Relaxed structures: amorphous Hf46Al37Nb17 oxide

A learned potential made each cell by melting and quenching, and DFT then relaxed it at 0 K.

A cell of the glass, with its volume free (Al12Hf16Nb6O65), relaxed in r2SCAN+rVV10:
99
Lattice="10.6018 0 0 0 10.6018 0 0 0 10.6018" pbc="T T T"
Hf 4.244 10.032 0.116
O 4 1.726 0.312
Nb 9.594 1.967 0.386
O 0.761 8.504 0.403
O 5.182 6.427 0.792
O 0.154 5.4 0.87
O 3.311 8.263 0.994
O 0.927 2.622 1.11
Al 7.057 6.211 1.084
Hf 5.508 2.939 1.174
O 7.052 4.425 1.172
Al 10.498 7.126 1.168
O 2.47 10.586 1.217
Al 2.461 1.715 1.342
O 9.49 0.514 1.396
O 3.887 4.181 1.424
O 8.744 7.064 1.561
Al 1.709 9.091 1.91
O 5.377 9.681 1.876
O 9.142 3.221 2.034
Nb 4.668 7.909 2.241
O 6.514 1.58 2.279
Hf 0.303 4.136 2.459
O 6.555 7.015 2.624
O 0.907 7.497 2.596
O 3.021 2.184 2.954
O 2.01 5.083 2.956
O 8.162 9.466 3.025
O 5.538 3.62 3.138
Al 8.119 7.758 3.072
O 0.618 10.014 3.065
Al 9.533 0.009 3.17
O 4.153 6.314 3.333
Hf 7.521 3.12 3.379
O 3.054 8.688 3.378
Hf 3.659 4.149 3.617
Hf 6.487 10.6 3.616
O 8.501 1.364 3.731
O 10.024 5.521 3.819
Hf 2.094 6.84 4.084
O 0.607 3.049 4.177
O 5.514 8.613 4.176
O 4.619 0.369 4.318
Al 3.136 1.245 4.468
O 7.966 7.203 4.725
O 7.166 4.883 4.755
Hf 5.854 6.645 4.784
Al 0.824 9.741 4.821
Al 3.971 9.296 5.017
O 9.884 10.481 5.075
O 6.977 2.46 5.23
O 4.695 4.91 5.261
Nb 8.955 5.501 5.322
O 0.87 8.032 5.323
O 2.362 10.45 5.255
O 2.919 2.731 5.42
O 2.081 5.273 5.537
O 3.642 7.481 5.502
O 7.136 10.542 5.519
O 9.327 3.655 5.728
Hf 8.822 1.458 5.853
Nb 1.131 3.392 5.936
Hf 5.925 3.703 6.43
O 0.291 1.779 6.667
O 4.531 9.7 6.711
O 9.458 6.43 6.824
O 5.79 6.605 6.796
Hf 3.626 6.032 6.943
O 5.388 1.978 7.269
Hf 0.3 7.761 7.286
Hf 6.47 0.03 7.38
O 4.124 4.086 7.497
O 8.107 1.141 7.635
O 0.844 4.32 7.601
O 0.483 9.66 7.722
O 7.261 4.233 7.841
O 2.166 7.195 7.821
O 7.262 8.89 7.894
Al 3.477 10.241 7.966
Al 0.713 0.764 8.07
O 2.487 1.136 8.116
Hf 4.023 2.463 8.741
Hf 6.297 7.43 8.711
O 4.47 6.328 8.862
O 4.836 0.381 8.963
O 0.176 6.873 9.166
O 2.888 9.262 9.285
O 10.507 1.344 9.506
Hf 0.778 4.95 9.501
O 2.638 3.893 9.631
Nb 7.65 4.112 9.646
O 9.51 3.993 9.714
Al 1.822 7.88 9.69
O 5.386 3.767 9.843
O 7.399 6.123 9.89
O 5.568 8.663 10.016
O 7.671 2.324 10.403
Nb 3.908 5.307 10.404
O 2.315 6.269 10.381

A cell of the glass, with its volume free (Al14Hf16Nb6O68), relaxed in r2SCAN+rVV10:
104
Lattice="10.6915 0 0 0 10.6915 0 0 0 10.6915" pbc="T T T"
O 9.849 8.902 0.01
O 2.937 0.566 0.382
Al 6.486 3.085 0.414
O 2.594 8.395 0.352
O 2.797 3.17 0.488
O 4.941 9.504 0.762
O 8.268 6.014 0.925
O 5.14 1.88 1.01
Hf 6.26 6.483 1.011
O 5.815 4.542 1.189
Al 9.983 5.972 1.152
Al 6.683 9.64 1.212
Al 2.576 6.836 1.469
Nb 3.107 9.881 1.549
O 0.622 7.11 1.592
O 4.391 6.908 1.79
Nb 10.394 8.957 1.803
O 7.534 2.954 1.889
O 1.161 10.082 1.886
O 7.025 8.132 2.031
O 6.743 0.306 2.242
O 9.07 10.135 2.257
O 10.245 4.677 2.387
Al 9.013 3.405 2.733
Al 5.366 1.274 2.754
O 2.514 5.675 2.84
Al 6.415 4.123 2.944
O 3.931 0.174 3.037
O 2.87 8.459 3.038
O 9.771 1.908 3.185
O 9.589 7.805 3.33
O 5.094 2.966 3.45
Al 1.057 4.873 3.363
O 6.199 5.902 3.374
O 1.586 3.204 3.569
Hf 8.237 0.527 3.713
Hf 4.161 6.802 3.884
Hf 7.42 7.524 3.997
O 7.873 3.832 4.082
O 5.471 8.284 4.438
O 6.328 1.024 4.496
Hf 3.356 3.157 4.517
O 7.819 9.455 4.639
O 0.784 10.268 4.582
Hf 0.466 1.782 4.726
Hf 2.814 9.764 4.68
Al 10.186 6.975 4.764
O 0.735 5.758 4.86
O 8.65 6.124 4.946
O 2.579 1.275 5
O 4.132 5.035 5.075
O 9.377 0.812 5.43
O 3.022 7.812 5.437
O 10.312 3.547 5.494
Al 5.926 1.908 5.939
Hf 8.523 4.338 5.973
Hf 6.273 9.606 6.027
O 4.348 10.359 5.984
O 2.218 3.699 6.12
O 10.439 8.041 6.149
O 7.025 7.508 6.206
O 4.332 2.525 6.394
Hf 10.471 10.107 6.448
O 6.913 3.209 6.545
Al 0.791 4.693 6.486
O 0.793 1.311 6.775
O 1.994 9.721 6.788
O 6.54 0.737 7.127
Hf 2.924 0.901 7.139
Nb 3.736 4.724 7.114
Al 2.36 7.898 7.08
O 10.025 5.577 7.202
O 2.305 5.948 7.2
O 8.582 9.709 7.306
O 5.147 5.88 7.502
Al 10.101 7.241 7.715
O 9.146 2.939 7.763
O 7.727 5.267 7.881
O 6.036 8.85 7.89
Nb 6.759 6.887 7.96
O 0.699 3.893 8.171
Hf 7.324 2.161 8.37
O 0.955 7.684 8.402
O 3.435 8.081 8.538
O 10.637 10.355 8.574
Hf 0.025 1.762 8.687
O 8.654 7.597 8.664
O 4.202 0.306 8.778
O 3.466 3.864 8.779
O 2.133 1.722 8.905
Hf 9.343 4.49 9.122
Nb 8.815 9.695 9.179
O 8.674 0.971 9.313
Hf 4.874 9.206 9.415
O 5.648 2.55 9.474
Al 2.167 7.472 9.632
O 5.957 7.189 9.814
Hf 1.633 4.205 9.931
O 7.811 3.526 9.956
Nb 3.836 2.031 10.15
O 7.138 9.717 10.189
O 10.608 2.978 10.274
O 10.625 5.53 10.252
O 2.464 5.982 10.514

A cell of the glass, with its volume free (Al12Hf16Nb6O65), relaxed in r2SCAN+rVV10:
99
Lattice="10.6777 0 0 0 10.6777 0 0 0 10.6777" pbc="T T T"
O 4.844 6.725 0.051
O 1.489 3.607 0.164
Hf 6.782 6.662 0.307
Hf 6.988 0.627 0.438
O 4.253 3.833 0.44
Hf 1.404 10.23 0.564
O 9.636 4.454 0.679
Hf 9.091 8.691 0.833
O 2.926 0.99 0.863
O 0.086 1.121 0.892
O 7.678 2.568 0.919
Al 2.895 2.81 0.893
O 2.229 8.443 1.081
O 1.232 6.07 1.329
O 5.486 1.734 1.468
O 5.303 9.82 1.471
Hf 6.153 3.743 1.591
O 8.431 10.5 1.655
Nb 0.369 4.222 1.769
Al 4.342 0.518 1.877
O 7.275 7.959 1.902
O 7.023 5.592 2.032
O 0.095 9.484 2.004
O 9.636 7.238 2.169
O 2.236 3.334 2.462
Al 5.943 8.795 2.745
Hf 9.844 0.734 2.827
Hf 0.973 7.647 2.769
O 10.046 2.924 2.876
Al 8.156 6.58 3.02
O 4.592 4.198 3.136
O 3.771 0.72 3.499
O 1.002 0.753 3.549
O 6.927 3.509 3.493
O 0.881 5.041 3.621
O 2.852 6.576 3.724
Nb 2.854 4.686 3.756
O 9.074 5.249 3.848
O 6.724 9.944 3.756
O 2.166 8.967 3.899
O 5.064 7.996 4.062
O 8.506 1.573 4.185
Nb 8.717 3.5 4.437
Nb 2.395 0.2 4.585
O 7.588 7.118 4.589
O 0.024 7.52 4.597
O 9.349 10.107 4.56
Al 3.436 8.001 4.739
O 5.977 1.435 4.928
Hf 5.513 3.367 4.96
Nb 7.404 0.223 5.097
O 3.387 3.938 5.388
Hf 10.6 5.678 5.511
O 3.634 9.654 5.742
O 9.954 3.778 5.802
O 2.288 1.442 5.937
O 7.336 3.669 5.927
O 5.439 5.344 5.941
Hf 6.204 7.436 5.878
Hf 9.755 8.75 5.974
O 7.509 9.107 6.23
O 1.628 5.628 6.399
O 3.811 7.29 6.421
O 0.843 9.409 6.686
O 4.828 2.495 7.014
Hf 3.473 5.283 7.048
O 9.737 6.857 6.959
O 7.273 0.725 7.07
Al 3.132 2.018 7.338
Hf 6.787 4.797 7.577
O 7.028 6.806 7.608
Nb 3.617 9.301 7.598
O 5.41 8.955 7.87
Al 6.094 1.697 7.957
O 9.365 9.379 8.02
O 3.445 0.388 8.094
O 2.399 3.45 8.055
Hf 7.344 9.745 8.299
O 4.955 4.954 8.417
Al 0.466 9.417 8.433
O 8.615 4.865 8.454
O 6.935 3.026 8.616
Al 9.388 6.394 8.665
O 2.243 8.543 8.794
O 10.421 2.992 9.143
Al 1.145 4.18 9.135
O 0.326 5.854 9.238
O 0.887 0.229 9.312
O 6.053 0.539 9.288
O 2.758 5.644 9.301
O 8.635 1.195 9.753
Al 10.371 1.389 9.84
Hf 8.463 3.391 9.875
Al 4.352 5.208 10.02
O 8.597 7.087 10.112
Hf 1.687 7.082 10.248
O 0.133 8.633 10.17
O 7.503 9.349 10.281
O 6.728 4.736 10.444

A cell of the glass, with its volume free (Al13Hf16Nb5O64), relaxed in r2SCAN+rVV10:
98
Lattice="10.495 0 0 0 10.495 0 0 0 10.495" pbc="T T T"
Hf 9.701 7.194 0.124
Hf 10.482 2.777 0.19
Al 5.811 1.409 0.286
O 3.096 6.476 0.471
O 9.084 9.139 0.45
Al 2.836 3.268 0.583
Al 4.867 6.777 0.63
Hf 7.628 4.47 0.867
O 1.448 4.223 1.19
Hf 4.46 9.517 1.165
Al 7.779 10.091 1.245
O 6.242 2.929 1.312
O 0.792 7.511 1.422
Al 1.048 9.333 1.523
O 8.686 6.138 1.633
O 6.033 0.021 1.688
O 3.745 2.471 1.812
O 9.164 3.335 1.762
Hf 1.899 5.923 2.142
O 2.624 9.992 2.086
O 0.793 1.762 2.197
O 4.9 7.683 2.219
O 8.648 0.626 2.421
O 6.609 5.124 2.681
O 3.836 5.281 2.658
Al 9.649 2.03 2.836
O 7.837 8.646 2.761
Hf 5.186 3.617 2.94
O 0.078 9.558 3.016
Hf 2.53 1.342 3.33
Hf 7.962 6.606 3.485
O 2.387 7.525 3.532
O 4.465 0.693 3.927
O 1.172 5.177 4.014
Hf 4.321 6.871 3.986
Nb 8.647 9.862 3.994
O 3.47 3.125 4.133
O 9.991 7.279 4.202
Nb 1.165 8.689 4.441
O 6.341 2.915 4.519
O 9.43 2.067 4.555
O 8.666 5.037 4.615
O 7.33 0.431 4.658
O 6.227 6.927 4.668
O 2.003 10.316 4.753
O 1.451 2.233 4.953
Al 10.231 5.769 5.194
Nb 5.579 1.086 5.317
Nb 2.144 4.004 5.253
O 3.669 5.434 5.331
O 7.944 8.506 5.402
O 10.011 9.89 5.471
O 4.097 8.097 5.616
Hf 8.214 3.233 5.655
O 0.325 4.386 6.232
O 1.311 8.059 6.207
Nb 6.163 8.154 6.27
Hf 0.407 1.105 6.385
O 5.79 9.952 6.413
O 4.461 1.862 6.595
O 9.794 6.531 6.794
O 6.973 2.087 6.865
Al 2.924 8.05 7.013
Hf 9.404 8.538 7.045
O 9.449 2.234 7.135
O 2.771 4.024 7.077
Al 3.999 5.412 7.092
O 7.952 4.607 7.287
O 5.231 6.788 7.368
O 2.016 1.605 7.593
Al 5.514 2.724 7.675
O 5.332 4.43 7.689
O 7.448 7.643 7.658
O 0.559 10.165 7.843
O 2.818 6.503 7.932
Hf 9.806 4.984 8.143
O 3.305 9.325 8.053
O 8.556 10.179 8.093
Hf 6.723 5.833 8.41
Al 2.157 3.11 8.49
Hf 8.064 1.561 8.702
O 0.537 3.603 8.869
O 9.982 8.149 8.888
Hf 2.404 0.182 9.035
O 6.032 2.271 9.224
Al 9.975 9.9 9.408
Al 2.328 5.881 9.503
O 3.122 4.234 9.585
O 8.453 5.905 9.564
O 0.574 5.981 9.616
O 8.628 3.417 9.767
O 9.854 1.138 9.851
O 1.995 2.066 10.111
O 4.209 0.517 10.27
O 5.047 8.277 10.268
O 1.13 9.762 10.336
O 7.39 0.643 10.367
O 6.008 5.597 10.395

A cell of the glass, with its volume free (Al12Hf15Nb6O63), relaxed in r2SCAN+rVV10:
96
Lattice="10.5069 0 0 0 10.5069 0 0 0 10.5069" pbc="T T T"
O 8.54 1.438 0.004
O 7.07 3.732 0.154
O 4.717 5.918 0.156
O 3.732 0.595 0.543
Al 5.5 10.378 0.455
O 9.866 4.09 0.69
Nb 0.343 8.4 0.677
Al 8.182 10.249 0.947
O 4.755 8.73 1.038
O 7.859 6.025 1.052
Hf 3.611 4.587 1.374
O 8.819 8.594 1.658
O 6.608 0.279 1.839
Hf 8.21 4.09 1.869
O 3.15 6.673 2.03
O 1.029 9.883 2.09
Hf 2.612 0.661 2.179
O 3.77 2.564 2.347
Al 7.998 7.211 2.415
O 0.435 7.463 2.393
O 1.901 4.599 2.505
O 9.043 0.317 2.718
O 6.277 7.378 2.818
O 4.965 4.859 2.945
Hf 4.349 8.018 2.859
O 6.915 2.873 2.962
Al 1.704 6.426 3.09
O 1.379 1.806 3.26
O 9.702 3.565 3.263
O 8.002 5.516 3.413
O 3.502 9.83 3.414
Hf 10.087 9.326 3.506
Hf 7.409 1.021 3.694
Nb 0.917 3.504 3.836
Hf 4.932 3.017 3.907
O 8.844 7.727 4.073
O 0.724 5.606 4.333
Hf 6.145 5.88 4.28
O 2.506 7.584 4.305
O 6.805 9.595 4.397
O 5.662 1.368 4.808
O 4.828 7.229 4.905
O 3.192 3.098 5.011
Hf 9.425 5.885 5.021
Al 2.604 9.409 5.01
O 0.886 9.624 5.029
O 8.577 1.636 5.232
O 5.879 4.24 5.426
O 3.318 0.402 5.726
O 0.777 3.364 5.73
O 9.12 9.616 5.686
Al 3.314 6.951 5.812
Nb 7.529 8.671 5.783
O 7.327 6.631 5.856
O 8.765 4.288 6.013
Al 5.043 0.556 6.238
O 0.871 1.177 6.453
Nb 2.515 2.136 6.479
O 10.132 6.765 6.608
O 3.029 8.522 6.586
Hf 9.566 2.457 6.7
Al 0.022 10.121 6.699
O 3.178 5.555 6.77
O 6.071 9.741 6.883
Hf 7.061 4.492 7.088
O 4.485 1.825 7.333
O 7.997 8.571 7.792
O 9.612 0.733 7.943
O 0.615 8.898 7.889
O 7.647 2.79 7.96
O 2.529 3.166 8.143
Hf 9.432 7.291 8.289
O 2.494 0.376 8.388
O 10.253 3.677 8.369
O 5.526 4.788 8.365
O 8.083 5.742 8.467
Nb 2.532 9.027 8.462
Al 6.403 9.089 8.611
Hf 3.523 5.099 8.659
O 3.272 7.158 8.93
O 4.54 9.382 9.089
O 6.097 7.438 9.227
Hf 3.849 1.727 9.314
Al 9.993 0.884 9.645
Al 7.244 2.279 9.649
O 5.77 1.345 9.739
Nb 0.625 3.703 9.941
Hf 6.667 5.654 9.97
O 10.356 7.01 10.041
Al 4.543 7.715 10.082
O 7.016 9.697 10.147
O 0.902 1.839 10.245
O 3.993 3.474 10.234
O 2.033 4.972 10.205
O 1.954 8.82 10.328
O 9.837 9.826 10.396

A cell of the glass, with its volume free (Al12Hf15Nb6O63), relaxed in r2SCAN+rVV10:
96
Lattice="10.3284 0 0 0 10.3284 0 0 0 10.3284" pbc="T T T"
O 8.819 7.407 0.111
O 1.46 6.291 0.172
Nb 4.825 7.899 0.488
O 1.072 2.219 0.618
O 5.115 9.828 0.608
Hf 7.776 5.596 0.891
O 2.904 8.454 0.899
Al 4.613 4.563 0.991
O 3.965 6.264 1.04
O 9.519 0.224 1.133
O 2.857 4.034 1.168
O 5.02 2.814 1.467
O 8.114 3.689 1.5
Nb 9.511 8.621 1.513
O 3.268 0.976 1.572
Hf 9.537 2.276 1.606
Al 2.26 6.97 1.617
O 6.117 5.053 1.96
O 0.664 7.964 2.206
O 8.523 6.767 2.427
O 5.122 8.207 2.445
Hf 2.312 2.534 2.472
Hf 6.555 3.078 2.717
Hf 4.596 10.274 2.711
O 0.37 3.419 2.753
O 6.288 1.045 2.966
O 8.408 9.118 3.159
O 2.672 6.579 3.288
O 0.921 1.143 3.394
O 8.442 2.092 3.475
O 3.077 9.236 3.783
O 2.931 3.884 3.928
O 3.649 1.491 4.005
Nb 8.158 7.34 4.228
Hf 4.258 7.64 4.235
O 6.253 6.945 4.429
Hf 7.558 0.324 4.486
O 5.699 3.572 4.59
Al 2.234 5.414 4.569
O 5.472 9.648 4.628
Hf 10.191 2.661 4.714
Hf 2.003 0.224 4.83
O 0.647 4.646 4.929
O 8.041 5.332 4.878
Al 4.015 2.957 4.958
O 9.758 7.004 5.202
O 4.093 5.8 5.279
O 9.227 0.869 5.551
Hf 6.112 5.334 5.628
O 7.846 8.783 5.551
O 1.476 2.051 5.713
Al 9.612 5.256 5.845
O 0.741 9.329 5.787
O 1.937 6.708 5.874
O 6.526 0.948 6.157
O 4.402 8.167 6.299
O 9.256 3.55 6.391
Al 0.577 7.712 6.443
O 3.308 0.38 6.499
Nb 5.076 10.015 6.598
O 3.654 3.081 6.674
Al 9.881 10.216 6.894
O 7.068 6.543 7.242
Al 7.714 8.181 7.249
Hf 3.357 6.717 7.329
Al 2.15 2.05 7.394
O 5.082 5.25 7.423
O 9.49 8.287 7.548
O 9.942 5.704 7.555
O 0.871 0.717 7.754
O 7.407 2.872 7.885
O 6.496 9.284 7.879
O 1.628 7.747 8.077
O 5.066 0.921 8.222
O 0.821 3.202 8.242
Al 4.087 3.922 8.212
O 8.804 0.246 8.322
Nb 7.083 1.116 8.44
Nb 9.187 3.684 8.402
O 2.748 5.129 8.443
Al 6.281 5.625 8.714
O 3.956 7.924 8.99
O 3.129 2.625 9.052
Hf 10.32 6.87 9.194
O 7.8 4.934 9.253
O 2.547 0.163 9.541
Al 2.346 8.742 9.543
O 5.156 4.373 9.615
Hf 0.467 0.643 9.689
O 9.221 2.289 9.753
Hf 1.645 4.18 9.901
O 10.017 4.807 9.974
O 0.494 8.893 10.025
O 6.541 1.421 10.141
O 6.287 6.794 10.118
Hf 4.352 1.288 10.168
